Relaxed structures from a DFT study of BaTiO3 (P4mm); tetragonal perovskite structure, in tension along [100]

They can include metastable forms, forms that only their symmetry keeps from distorting, and reference structures, such as a clean host or a free molecule. Many lattices were held, and may come from another functional.

The crystal (BaTiO3), relaxed in r2SCAN with its tensile strain held at 1% and its other strains free:
{"group": "Pmm2", "cell": {"a": 3.962, "b": 4.011, "c": 4.096}, "sites": [["Ba", "1a", 0, 0, 0.9988], ["O", "1b", 0, 0.5, 0.4762], ["O", "1c", 0.5, 0, 0.4792], ["O", "1d", 0.5, 0.5, 0.9611], ["Ti", "1d", 0.5, 0.5, 0.5168]]}

The crystal (BaTiO3), relaxed in r2SCAN with its tensile strain held at 2.5% and its other strains free:
{"group": "Pmm2", "cell": {"a": 3.949, "b": 4.071, "c": 4.069}, "sites": [["Ba", "1a", 0, 0, 0.9977], ["O", "1b", 0, 0.5, 0.4751], ["O", "1c", 0.5, 0, 0.4813], ["O", "1d", 0.5, 0.5, 0.9628], ["Ti", "1d", 0.5, 0.5, 0.5151]]}

The crystal (BaTiO3), relaxed in r2SCAN with its tensile strain held at 5% and its other strains free:
{"group": "Pmm2", "cell": {"a": 3.928, "b": 4.17, "c": 4.031}, "sites": [["Ba", "1a", 0, 0, 0.9967], ["O", "1b", 0, 0.5, 0.4735], ["O", "1c", 0.5, 0, 0.4838], ["O", "1d", 0.5, 0.5, 0.9649], ["Ti", "1d", 0.5, 0.5, 0.5131]]}

The crystal (BaTiO3), relaxed in r2SCAN with its tensile strain held at 7.5% and its other strains free:
{"group": "Pmm2", "cell": {"a": 3.908, "b": 4.269, "c": 4.002}, "sites": [["Ba", "1a", 0, 0, 0.9964], ["O", "1b", 0, 0.5, 0.4719], ["O", "1c", 0.5, 0, 0.4855], ["O", "1d", 0.5, 0.5, 0.9663], ["Ti", "1d", 0.5, 0.5, 0.5118]]}

The crystal (BaTiO3), relaxed in r2SCAN with its tensile strain held at 10% and its other strains free:
{"group": "Pmm2", "cell": {"a": 3.89, "b": 4.369, "c": 3.982}, "sites": [["Ba", "1a", 0, 0, 0.9968], ["O", "1b", 0, 0.5, 0.4706], ["O", "1c", 0.5, 0, 0.4864], ["O", "1d", 0.5, 0.5, 0.9668], ["Ti", "1d", 0.5, 0.5, 0.5114]]}

The crystal (BaTiO3), relaxed in r2SCAN with its tensile strain held at 12.5% and its other strains free:
{"group": "Pmm2", "cell": {"a": 3.874, "b": 4.468, "c": 3.961}, "sites": [["Ba", "1a", 0, 0, 0.9969], ["O", "1b", 0, 0.5, 0.469], ["O", "1c", 0.5, 0, 0.4878], ["O", "1d", 0.5, 0.5, 0.9673], ["Ti", "1d", 0.5, 0.5, 0.511]]}

The crystal (BaTiO3), relaxed in r2SCAN with its tensile strain held at 15% and its other strains free:
{"group": "Pmm2", "cell": {"a": 3.859, "b": 4.567, "c": 3.946}, "sites": [["Ba", "1a", 0, 0, 0.9972], ["O", "1b", 0, 0.5, 0.4676], ["O", "1c", 0.5, 0, 0.4889], ["O", "1d", 0.5, 0.5, 0.9674], ["Ti", "1d", 0.5, 0.5, 0.5109]]}

The crystal (BaTiO3), relaxed in r2SCAN with its tensile strain held at 17.5% and its other strains free:
{"group": "Pmm2", "cell": {"a": 3.845, "b": 4.666, "c": 3.932}, "sites": [["Ba", "1a", 0, 0, 0.9976], ["O", "1b", 0, 0.5, 0.4663], ["O", "1c", 0.5, 0, 0.4898], ["O", "1d", 0.5, 0.5, 0.9676], ["Ti", "1d", 0.5, 0.5, 0.5108]]}

The crystal (BaTiO3), relaxed in r2SCAN with its tensile strain held at 20% and its other strains free:
{"group": "Pmm2", "cell": {"a": 3.832, "b": 4.766, "c": 3.921}, "sites": [["Ba", "1a", 0, 0, 0.9981], ["O", "1b", 0, 0.5, 0.4649], ["O", "1c", 0.5, 0, 0.4906], ["O", "1d", 0.5, 0.5, 0.9675], ["Ti", "1d", 0.5, 0.5, 0.5109]]}

The crystal (BaTiO3), relaxed in r2SCAN with its tensile strain held at 22.5% and its other strains free:
{"group": "Pmm2", "cell": {"a": 3.821, "b": 4.865, "c": 3.909}, "sites": [["Ba", "1a", 0, 0, 0.9986], ["O", "1b", 0, 0.5, 0.4636], ["O", "1c", 0.5, 0, 0.4914], ["O", "1d", 0.5, 0.5, 0.9675], ["Ti", "1d", 0.5, 0.5, 0.5109]]}

The crystal (BaTiO3), relaxed in r2SCAN with its tensile strain held at 27.5% and its other strains free:
{"group": "Pmm2", "cell": {"a": 3.803, "b": 5.064, "c": 3.889}, "sites": [["Ba", "1a", 0, 0, 0.9997], ["O", "1b", 0, 0.5, 0.4611], ["O", "1c", 0.5, 0, 0.4931], ["O", "1d", 0.5, 0.5, 0.9672], ["Ti", "1d", 0.5, 0.5, 0.5109]]}

The crystal (BaTiO3), relaxed in r2SCAN with its tensile strain held at 30% and its other strains free:
{"group": "Pmm2", "cell": {"a": 3.795, "b": 5.163, "c": 3.88}, "sites": [["Ba", "1a", 0, 0, 0.0001], ["O", "1b", 0, 0.5, 0.46], ["O", "1c", 0.5, 0, 0.4939], ["O", "1d", 0.5, 0.5, 0.9671], ["Ti", "1d", 0.5, 0.5, 0.5109]]}

The crystal (BaTiO3), relaxed in r2SCAN with its tensile strain held at 32.5% and its other strains free:
{"group": "Pmm2", "cell": {"a": 3.785, "b": 5.262, "c": 3.877}, "sites": [["Ba", "1a", 0, 0, 0.0009], ["O", "1b", 0, 0.5, 0.4588], ["O", "1c", 0.5, 0, 0.4946], ["O", "1d", 0.5, 0.5, 0.9665], ["Ti", "1d", 0.5, 0.5, 0.5113]]}

The crystal (BaTiO3), relaxed in r2SCAN with its tensile strain held at 25% and its other strains free:
{"group": "Pmm2", "cell": {"a": 3.811, "b": 4.964, "c": 3.901}, "sites": [["Ba", "1a", 0, 0, 0.9992], ["O", "1b", 0, 0.5, 0.4624], ["O", "1c", 0.5, 0, 0.4923], ["O", "1d", 0.5, 0.5, 0.9671], ["Ti", "1d", 0.5, 0.5, 0.5111]]}

The crystal (BaTiO3), relaxed in PBEsol with its tensile strain held at 1% and its other strains free:
{"group": "Pmm2", "cell": {"a": 3.947, "b": 3.996, "c": 4.028}, "sites": [["Ba", "1a", 0, 0, 0.9962], ["O", "1b", 0, 0.5, 0.4769], ["O", "1c", 0.5, 0, 0.4798], ["O", "1d", 0.5, 0.5, 0.9681], ["Ti", "1d", 0.5, 0.5, 0.511]]}

The crystal (BaTiO3), relaxed in PBEsol with its tensile strain held at 2.5% and its other strains free:
{"group": "Pmm2", "cell": {"a": 3.934, "b": 4.055, "c": 4.004}, "sites": [["Ba", "1a", 0, 0, 0.9953], ["O", "1b", 0, 0.5, 0.4761], ["O", "1c", 0.5, 0, 0.4818], ["O", "1d", 0.5, 0.5, 0.9697], ["Ti", "1d", 0.5, 0.5, 0.5092]]}

The crystal (BaTiO3), relaxed in PBEsol with its tensile strain held at 5% and its other strains free:
{"group": "Pmm2", "cell": {"a": 3.913, "b": 4.154, "c": 3.972}, "sites": [["Ba", "1a", 0, 0, 0.9946], ["O", "1b", 0, 0.5, 0.4749], ["O", "1c", 0.5, 0, 0.4839], ["O", "1d", 0.5, 0.5, 0.9715], ["Ti", "1d", 0.5, 0.5, 0.5072]]}

The crystal (BaTiO3), relaxed in PBEsol with its tensile strain held at 7.5% and its other strains free:
{"group": "Pmm2", "cell": {"a": 3.894, "b": 4.253, "c": 3.949}, "sites": [["Ba", "1a", 0, 0, 0.9945], ["O", "1b", 0, 0.5, 0.4736], ["O", "1c", 0.5, 0, 0.4854], ["O", "1d", 0.5, 0.5, 0.9724], ["Ti", "1d", 0.5, 0.5, 0.5061]]}

The crystal (BaTiO3), relaxed in PBEsol with its tensile strain held at 10% and its other strains free:
{"group": "Pmm2", "cell": {"a": 3.877, "b": 4.352, "c": 3.931}, "sites": [["Ba", "1a", 0, 0, 0.9948], ["O", "1b", 0, 0.5, 0.4724], ["O", "1c", 0.5, 0, 0.4862], ["O", "1d", 0.5, 0.5, 0.9727], ["Ti", "1d", 0.5, 0.5, 0.5059]]}

The crystal (BaTiO3), relaxed in PBEsol with its tensile strain held at 12.5% and its other strains free:
{"group": "Pmm2", "cell": {"a": 3.861, "b": 4.451, "c": 3.914}, "sites": [["Ba", "1a", 0, 0, 0.9951], ["O", "1b", 0, 0.5, 0.4708], ["O", "1c", 0.5, 0, 0.4874], ["O", "1d", 0.5, 0.5, 0.9728], ["Ti", "1d", 0.5, 0.5, 0.5059]]}

The crystal (BaTiO3), relaxed in PBEsol with its tensile strain held at 15% and its other strains free:
{"group": "Pmm2", "cell": {"a": 3.846, "b": 4.55, "c": 3.901}, "sites": [["Ba", "1a", 0, 0, 0.9958], ["O", "1b", 0, 0.5, 0.469], ["O", "1c", 0.5, 0, 0.4883], ["O", "1d", 0.5, 0.5, 0.9726], ["Ti", "1d", 0.5, 0.5, 0.5063]]}

The crystal (BaTiO3), relaxed in PBEsol with its tensile strain held at 17.5% and its other strains free:
{"group": "Pmm2", "cell": {"a": 3.832, "b": 4.649, "c": 3.889}, "sites": [["Ba", "1a", 0, 0, 0.9965], ["O", "1b", 0, 0.5, 0.4674], ["O", "1c", 0.5, 0, 0.4893], ["O", "1d", 0.5, 0.5, 0.9724], ["Ti", "1d", 0.5, 0.5, 0.5064]]}

The crystal (BaTiO3), relaxed in PBEsol with its tensile strain held at 20% and its other strains free:
{"group": "Pmm2", "cell": {"a": 3.82, "b": 4.748, "c": 3.88}, "sites": [["Ba", "1a", 0, 0, 0.9973], ["O", "1b", 0, 0.5, 0.466], ["O", "1c", 0.5, 0, 0.4899], ["O", "1d", 0.5, 0.5, 0.9721], ["Ti", "1d", 0.5, 0.5, 0.5067]]}

The crystal (BaTiO3), relaxed in PBEsol with its tensile strain held at 22.5% and its other strains free:
{"group": "Pmm2", "cell": {"a": 3.81, "b": 4.846, "c": 3.87}, "sites": [["Ba", "1a", 0, 0, 0.9979], ["O", "1b", 0, 0.5, 0.4647], ["O", "1c", 0.5, 0, 0.4906], ["O", "1d", 0.5, 0.5, 0.9719], ["Ti", "1d", 0.5, 0.5, 0.5069]]}

The crystal (BaTiO3), relaxed in PBEsol with its tensile strain held at 27.5% and its other strains free:
{"group": "Pmm2", "cell": {"a": 3.79, "b": 5.044, "c": 3.854}, "sites": [["Ba", "1a", 0, 0, 0.9989], ["O", "1b", 0, 0.5, 0.462], ["O", "1c", 0.5, 0, 0.4924], ["O", "1d", 0.5, 0.5, 0.9713], ["Ti", "1d", 0.5, 0.5, 0.5074]]}

The crystal (BaTiO3), relaxed in PBEsol with its tensile strain held at 30% and its other strains free:
{"group": "Pmm2", "cell": {"a": 3.782, "b": 5.143, "c": 3.847}, "sites": [["Ba", "1a", 0, 0, 0.9995], ["O", "1b", 0, 0.5, 0.4608], ["O", "1c", 0.5, 0, 0.4931], ["O", "1d", 0.5, 0.5, 0.971], ["Ti", "1d", 0.5, 0.5, 0.5075]]}

The crystal (BaTiO3), relaxed in PBEsol with its tensile strain held at 25% and its other strains free:
{"group": "Pmm2", "cell": {"a": 3.8, "b": 4.945, "c": 3.863}, "sites": [["Ba", "1a", 0, 0, 0.9982], ["O", "1b", 0, 0.5, 0.4636], ["O", "1c", 0.5, 0, 0.4916], ["O", "1d", 0.5, 0.5, 0.9714], ["Ti", "1d", 0.5, 0.5, 0.5074]]}

The crystal (BaTiO3), relaxed in RPBE with its tensile strain held at 1% and its other strains free:
{"group": "Pmm2", "cell": {"a": 3.984, "b": 4.027, "c": 4.387}, "sites": [["Ba", "1a", 0, 0, 0.0194], ["O", "1b", 0, 0.5, 0.4683], ["O", "1c", 0.5, 0, 0.4727], ["O", "1d", 0.5, 0.5, 0.9398], ["Ti", "1d", 0.5, 0.5, 0.5318]]}

The crystal (BaTiO3), relaxed in RPBE with its tensile strain held at 2.5% and its other strains free:
{"group": "Pmm2", "cell": {"a": 3.974, "b": 4.087, "c": 4.33}, "sites": [["Ba", "1a", 0, 0, 0.0154], ["O", "1b", 0, 0.5, 0.4674], ["O", "1c", 0.5, 0, 0.4764], ["O", "1d", 0.5, 0.5, 0.9432], ["Ti", "1d", 0.5, 0.5, 0.5296]]}

The crystal (BaTiO3), relaxed in RPBE with its tensile strain held at 5% and its other strains free:
{"group": "Pmm2", "cell": {"a": 3.956, "b": 4.186, "c": 4.261}, "sites": [["Ba", "1a", 0, 0, 0.0115], ["O", "1b", 0, 0.5, 0.4656], ["O", "1c", 0.5, 0, 0.4809], ["O", "1d", 0.5, 0.5, 0.9472], ["Ti", "1d", 0.5, 0.5, 0.5269]]}

The crystal (BaTiO3), relaxed in RPBE with its tensile strain held at 7.5% and its other strains free:
{"group": "Pmm2", "cell": {"a": 3.939, "b": 4.286, "c": 4.208}, "sites": [["Ba", "1a", 0, 0, 0.0093], ["O", "1b", 0, 0.5, 0.464], ["O", "1c", 0.5, 0, 0.4837], ["O", "1d", 0.5, 0.5, 0.95], ["Ti", "1d", 0.5, 0.5, 0.5249]]}

The crystal (BaTiO3), relaxed in RPBE with its tensile strain held at 10% and its other strains free:
{"group": "Pmm2", "cell": {"a": 3.922, "b": 4.386, "c": 4.169}, "sites": [["Ba", "1a", 0, 0, 0.0084], ["O", "1b", 0, 0.5, 0.4625], ["O", "1c", 0.5, 0, 0.4857], ["O", "1d", 0.5, 0.5, 0.9519], ["Ti", "1d", 0.5, 0.5, 0.5235]]}

The crystal (BaTiO3), relaxed in RPBE with its tensile strain held at 12.5% and its other strains free:
{"group": "Pmm2", "cell": {"a": 3.907, "b": 4.485, "c": 4.137}, "sites": [["Ba", "1a", 0, 0, 0.008], ["O", "1b", 0, 0.5, 0.4613], ["O", "1c", 0.5, 0, 0.4869], ["O", "1d", 0.5, 0.5, 0.9534], ["Ti", "1d", 0.5, 0.5, 0.5224]]}

The crystal (BaTiO3), relaxed in RPBE with its tensile strain held at 15% and its other strains free:
{"group": "Pmm2", "cell": {"a": 3.894, "b": 4.585, "c": 4.107}, "sites": [["Ba", "1a", 0, 0, 0.0077], ["O", "1b", 0, 0.5, 0.4598], ["O", "1c", 0.5, 0, 0.4883], ["O", "1d", 0.5, 0.5, 0.9547], ["Ti", "1d", 0.5, 0.5, 0.5215]]}

The crystal (BaTiO3), relaxed in RPBE with its tensile strain held at 17.5% and its other strains free:
{"group": "Pmm2", "cell": {"a": 3.881, "b": 4.685, "c": 4.084}, "sites": [["Ba", "1a", 0, 0, 0.0078], ["O", "1b", 0, 0.5, 0.4585], ["O", "1c", 0.5, 0, 0.4894], ["O", "1d", 0.5, 0.5, 0.9554], ["Ti", "1d", 0.5, 0.5, 0.5209]]}

The crystal (BaTiO3), relaxed in RPBE with its tensile strain held at 20% and its other strains free:
{"group": "Pmm2", "cell": {"a": 3.869, "b": 4.785, "c": 4.065}, "sites": [["Ba", "1a", 0, 0, 0.0078], ["O", "1b", 0, 0.5, 0.4574], ["O", "1c", 0.5, 0, 0.4906], ["O", "1d", 0.5, 0.5, 0.9558], ["Ti", "1d", 0.5, 0.5, 0.5204]]}

The crystal (BaTiO3), relaxed in RPBE with its tensile strain held at 22.5% and its other strains free:
{"group": "Pmm2", "cell": {"a": 3.858, "b": 4.884, "c": 4.048}, "sites": [["Ba", "1a", 0, 0, 0.0075], ["O", "1b", 0, 0.5, 0.4565], ["O", "1c", 0.5, 0, 0.4917], ["O", "1d", 0.5, 0.5, 0.9562], ["Ti", "1d", 0.5, 0.5, 0.5201]]}

The crystal (BaTiO3), relaxed in RPBE with its tensile strain held at 27.5% and its other strains free:
{"group": "Pmm2", "cell": {"a": 3.84, "b": 5.084, "c": 4.018}, "sites": [["Ba", "1a", 0, 0, 0.0071], ["O", "1b", 0, 0.5, 0.4552], ["O", "1c", 0.5, 0, 0.4934], ["O", "1d", 0.5, 0.5, 0.957], ["Ti", "1d", 0.5, 0.5, 0.5194]]}

The crystal (BaTiO3), relaxed in RPBE with its tensile strain held at 30% and its other strains free:
{"group": "Pmm2", "cell": {"a": 3.831, "b": 5.183, "c": 4.009}, "sites": [["Ba", "1a", 0, 0, 0.0079], ["O", "1b", 0, 0.5, 0.454], ["O", "1c", 0.5, 0, 0.4941], ["O", "1d", 0.5, 0.5, 0.9569], ["Ti", "1d", 0.5, 0.5, 0.5192]]}

The crystal (BaTiO3), relaxed in RPBE with its tensile strain held at 32.5% and its other strains free:
{"group": "Pmm2", "cell": {"a": 3.824, "b": 5.283, "c": 3.999}, "sites": [["Ba", "1a", 0, 0, 0.0087], ["O", "1b", 0, 0.5, 0.4529], ["O", "1c", 0.5, 0, 0.4947], ["O", "1d", 0.5, 0.5, 0.9568], ["Ti", "1d", 0.5, 0.5, 0.5188]]}

The crystal (BaTiO3), relaxed in RPBE with its tensile strain held at 25% and its other strains free:
{"group": "Pmm2", "cell": {"a": 3.848, "b": 4.984, "c": 4.033}, "sites": [["Ba", "1a", 0, 0, 0.0074], ["O", "1b", 0, 0.5, 0.4558], ["O", "1c", 0.5, 0, 0.4924], ["O", "1d", 0.5, 0.5, 0.9567], ["Ti", "1d", 0.5, 0.5, 0.5197]]}
